Relaxed structures from a DFT study of acetylacetone (enol) adsorbed on bare Mo(110)

They can include metastable forms and reference structures, such as a clean host or a free molecule. Learned potentials proposed many of the starting structures, and made any amorphous part.

A slab (C5H8Mo64O2), relaxed in r2SCAN+rVV10 with the first 32 atoms held:
79
Lattice="10.8912 0 0 -3.6304 10.2683 0 0 0 28" pbc="T T F"
Mo 0.908 1.284 5
Mo 3.63 1.284 5
Mo 6.353 1.284 5
Mo 9.076 1.284 5
Mo 0 3.851 5
Mo 2.723 3.851 5
Mo 5.446 3.851 5
Mo 8.168 3.851 5
Mo -0.908 6.418 5
Mo 1.815 6.418 5
Mo 4.538 6.418 5
Mo 7.261 6.418 5
Mo -1.815 8.985 5
Mo 0.908 8.985 5
Mo 3.63 8.985 5
Mo 6.353 8.985 5
Mo 0 0 7.223
Mo 2.723 0 7.223
Mo 5.446 0 7.223
Mo 8.168 0 7.223
Mo -0.908 2.567 7.223
Mo 1.815 2.567 7.223
Mo 4.538 2.567 7.223
Mo 7.261 2.567 7.223
Mo -1.815 5.134 7.223
Mo 0.908 5.134 7.223
Mo 3.63 5.134 7.223
Mo 6.353 5.134 7.223
Mo -2.723 7.701 7.223
Mo 0 7.701 7.223
Mo 2.723 7.701 7.223
Mo 5.446 7.701 7.223
Mo 3.62 1.277 9.441
Mo 9.066 1.289 9.448
Mo -0.906 6.415 9.448
Mo 7.259 6.435 9.444
Mo 0.907 8.992 9.449
Mo 0.906 1.277 9.456
Mo 6.337 1.296 9.456
Mo 0.002 3.849 9.45
Mo 2.726 3.845 9.451
Mo 5.433 3.847 9.47
Mo 8.152 3.858 9.455
Mo 1.826 6.409 9.454
Mo 4.557 6.408 9.469
Mo -1.813 8.984 9.463
Mo 3.637 8.983 9.452
Mo 6.351 8.987 9.452
Mo 8.16 0.005 11.544
Mo 10.887 0.004 11.585
Mo -0.89 2.574 11.56
Mo 1.803 2.556 11.576
Mo 4.512 2.553 11.647
Mo 0.896 5.129 11.58
Mo -1.788 5.156 11.569
Mo -2.703 7.708 11.572
Mo 0 7.701 11.598
Mo 2.683 7.731 11.553
Mo 5.456 7.703 11.638
Mo -0.919 10.262 11.586
Mo 1.802 10.264 11.569
Mo 7.263 2.585 11.663
Mo 3.583 5.18 11.703
Mo 6.397 5.157 11.695
H 7.844 1.957 13.517
C 6.188 3.513 13.599
H 4.828 8.03 13.636
O 3.889 5.272 13.716
C 5.15 5.816 13.722
O 4.878 2.921 13.804
C 6.268 4.94 13.898
H 4.272 3.693 13.998
C 7.253 2.65 14.214
C 5.238 7.201 14.289
H 7.133 5.302 14.438
H 6.251 7.465 14.585
H 8.02 3.244 14.708
H 6.795 1.946 14.91
H 4.564 7.272 15.149

A slab (C5H8Mo64O2), relaxed in r2SCAN+rVV10 with the first 32 atoms held:
79
Lattice="10.8912 0 0 -3.6304 10.2683 0 0 0 28" pbc="T T F"
Mo 0.908 1.284 5
Mo 3.63 1.284 5
Mo 6.353 1.284 5
Mo 9.076 1.284 5
Mo 0 3.851 5
Mo 2.723 3.851 5
Mo 5.446 3.851 5
Mo 8.168 3.851 5
Mo -0.908 6.418 5
Mo 1.815 6.418 5
Mo 4.538 6.418 5
Mo 7.261 6.418 5
Mo -1.815 8.985 5
Mo 0.908 8.985 5
Mo 3.63 8.985 5
Mo 6.353 8.985 5
Mo 0 0 7.223
Mo 2.723 0 7.223
Mo 5.446 0 7.223
Mo 8.168 0 7.223
Mo -0.908 2.567 7.223
Mo 1.815 2.567 7.223
Mo 4.538 2.567 7.223
Mo 7.261 2.567 7.223
Mo -1.815 5.134 7.223
Mo 0.908 5.134 7.223
Mo 3.63 5.134 7.223
Mo 6.353 5.134 7.223
Mo -2.723 7.701 7.223
Mo 0 7.701 7.223
Mo 2.723 7.701 7.223
Mo 5.446 7.701 7.223
Mo 2.717 3.85 9.442
Mo 8.155 3.838 9.423
Mo 4.533 6.417 9.431
Mo 7.243 6.386 9.408
Mo 0.912 9.001 9.444
Mo 3.63 8.985 9.446
Mo 0.913 1.285 9.453
Mo 3.625 1.288 9.459
Mo 6.355 1.288 9.458
Mo 9.081 1.285 9.455
Mo 5.433 3.842 9.457
Mo -0.017 3.859 9.468
Mo -0.915 6.426 9.5
Mo 1.797 6.42 9.462
Mo -1.799 8.978 9.484
Mo 6.367 8.982 9.451
Mo 5.468 0.035 11.562
Mo 8.167 0.006 11.593
Mo 10.862 0.044 11.59
Mo -0.893 2.557 11.591
Mo 1.811 2.577 11.581
Mo 4.535 2.571 11.586
Mo 7.278 2.582 11.57
Mo 0.984 5.144 11.648
Mo 6.328 5.131 11.552
Mo 3.613 5.164 11.577
Mo 2.755 7.74 11.564
Mo 5.461 7.706 11.571
Mo -0.934 10.25 11.613
Mo 9.044 5.152 11.667
Mo 0.099 7.743 11.698
Mo 8.078 7.693 11.679
O 0.28 6.248 13.281
O -0.812 8.702 13.538
C -0.944 5.662 13.661
C -2.123 8.034 13.708
C -2.076 6.569 13.752
H 7.978 6.152 14.304
H -0.232 8.616 14.317
H -0.029 3.895 14.468
H -3.036 9.802 14.52
C -0.782 4.634 14.752
H 6.977 8.304 14.845
C -2.919 8.742 14.769
H 9.167 4.113 14.928
H -0.465 5.111 15.688
H -2.432 8.667 15.752

A slab (C5H8Mo64O2), relaxed in rev-vdW-DF2 with the first 32 atoms held:
79
Lattice="10.9054 0 0 -3.6351 10.2817 0 0 0 28.0364" pbc="T T F"
Mo 0.909 1.286 5.007
Mo 3.635 1.286 5.007
Mo 6.361 1.286 5.007
Mo 9.088 1.286 5.007
Mo 0 3.856 5.007
Mo 2.727 3.856 5.007
Mo 5.453 3.856 5.007
Mo 8.179 3.856 5.007
Mo -0.909 6.426 5.007
Mo 1.817 6.426 5.007
Mo 4.544 6.426 5.007
Mo 7.27 6.426 5.007
Mo -1.817 8.997 5.007
Mo 0.909 8.997 5.007
Mo 3.635 8.997 5.007
Mo 6.361 8.997 5.007
Mo 0 0 7.232
Mo 2.727 0 7.232
Mo 5.453 0 7.232
Mo 8.179 0 7.232
Mo -0.909 2.57 7.232
Mo 1.817 2.57 7.232
Mo 4.544 2.57 7.232
Mo 7.27 2.57 7.232
Mo -1.817 5.141 7.232
Mo 0.909 5.141 7.232
Mo 3.635 5.141 7.232
Mo 6.361 5.141 7.232
Mo -2.727 7.711 7.232
Mo 0 7.711 7.232
Mo 2.727 7.711 7.232
Mo 5.453 7.711 7.232
Mo 0.907 1.279 9.467
Mo 3.624 1.279 9.452
Mo 6.346 1.297 9.468
Mo 9.077 1.291 9.457
Mo 0.003 3.854 9.461
Mo 2.731 3.851 9.463
Mo 5.44 3.852 9.48
Mo 8.162 3.864 9.467
Mo -0.907 6.423 9.459
Mo 1.829 6.416 9.464
Mo 4.564 6.415 9.479
Mo 7.268 6.442 9.456
Mo -1.816 8.996 9.473
Mo 0.907 9.004 9.46
Mo 3.641 8.994 9.461
Mo 6.358 8.997 9.464
Mo 8.169 0.003 11.556
Mo 10.9 0.004 11.6
Mo -0.892 2.579 11.57
Mo 1.805 2.558 11.593
Mo 0.899 5.135 11.594
Mo -1.791 5.164 11.584
Mo -2.706 7.72 11.588
Mo 0 7.71 11.611
Mo 2.69 7.741 11.564
Mo 5.462 7.716 11.65
Mo -0.921 10.274 11.602
Mo 1.803 10.275 11.583
Mo 4.515 2.556 11.657
Mo 7.271 2.585 11.676
Mo 3.589 5.188 11.716
Mo 6.402 5.167 11.704
H 7.872 1.942 13.523
C 6.2 3.495 13.618
O 3.904 5.267 13.739
C 5.176 5.812 13.744
H 4.858 8.035 13.668
O 4.878 2.914 13.82
C 6.293 4.927 13.913
H 4.273 3.711 14.008
C 7.261 2.619 14.232
C 5.267 7.197 14.322
H 7.165 5.282 14.466
H 6.289 7.458 14.62
H 8.025 3.207 14.759
H 6.791 1.891 14.909
H 4.59 7.267 15.192

A slab (C5H8Mo64O2), relaxed in vdW-DF2 with the first 32 atoms held:
79
Lattice="11.1831 0 0 -3.7277 10.5435 0 0 0 28.7504" pbc="T T F"
Mo 0.932 1.318 5.134
Mo 3.727 1.318 5.134
Mo 6.523 1.318 5.134
Mo 9.319 1.318 5.134
Mo 0 3.954 5.134
Mo 2.796 3.954 5.134
Mo 5.592 3.954 5.134
Mo 8.387 3.954 5.134
Mo -0.932 6.59 5.134
Mo 1.864 6.59 5.134
Mo 4.66 6.59 5.134
Mo 7.456 6.59 5.134
Mo -1.864 9.226 5.134
Mo 0.932 9.226 5.134
Mo 3.727 9.226 5.134
Mo 6.523 9.226 5.134
Mo 0 0 7.417
Mo 2.796 0 7.417
Mo 5.592 0 7.417
Mo 8.387 0 7.417
Mo -0.932 2.636 7.417
Mo 1.864 2.636 7.417
Mo 4.66 2.636 7.417
Mo 7.456 2.636 7.417
Mo -1.864 5.272 7.417
Mo 0.932 5.272 7.417
Mo 3.727 5.272 7.417
Mo 6.523 5.272 7.417
Mo -2.796 7.907 7.417
Mo 0 7.907 7.417
Mo 2.796 7.907 7.417
Mo 5.592 7.907 7.417
Mo 0.927 1.317 9.709
Mo 3.715 1.304 9.691
Mo 6.514 1.326 9.708
Mo 9.302 1.332 9.707
Mo 2.805 3.946 9.708
Mo 0 3.954 9.701
Mo 5.579 3.958 9.743
Mo 8.386 3.962 9.704
Mo -0.925 6.589 9.707
Mo 1.89 6.568 9.713
Mo 4.669 6.576 9.72
Mo 7.467 6.601 9.695
Mo -1.863 9.225 9.716
Mo 0.933 9.221 9.706
Mo 3.726 9.229 9.697
Mo 6.518 9.227 9.711
Mo 8.357 0.03 11.885
Mo 11.176 0.009 11.896
Mo 1.845 2.612 11.877
Mo 4.616 2.584 11.914
Mo 10.224 2.658 11.89
Mo 0.958 5.25 11.888
Mo -1.838 5.286 11.879
Mo 6.575 5.327 11.935
Mo -2.771 7.926 11.888
Mo 0 7.903 11.897
Mo 2.812 7.912 11.874
Mo 5.611 7.948 11.87
Mo -0.955 10.519 11.889
Mo 1.86 10.506 11.868
Mo 7.452 2.639 12.008
Mo 3.7 5.315 12.091
O 5.055 2.643 14.127
C 6.481 3.172 14.102
O 4.151 5.166 14.138
C 6.502 4.641 14.377
C 5.429 5.531 14.449
H 4.468 3.346 14.492
H 5.026 7.66 14.627
H 7.43 4.996 14.809
H 7.213 1.31 14.975
C 7.254 2.381 15.174
H 8.303 2.687 15.195
C 5.556 6.863 15.162
H 6.596 7.156 15.303
H 5.075 6.772 16.143
H 6.819 2.567 16.166
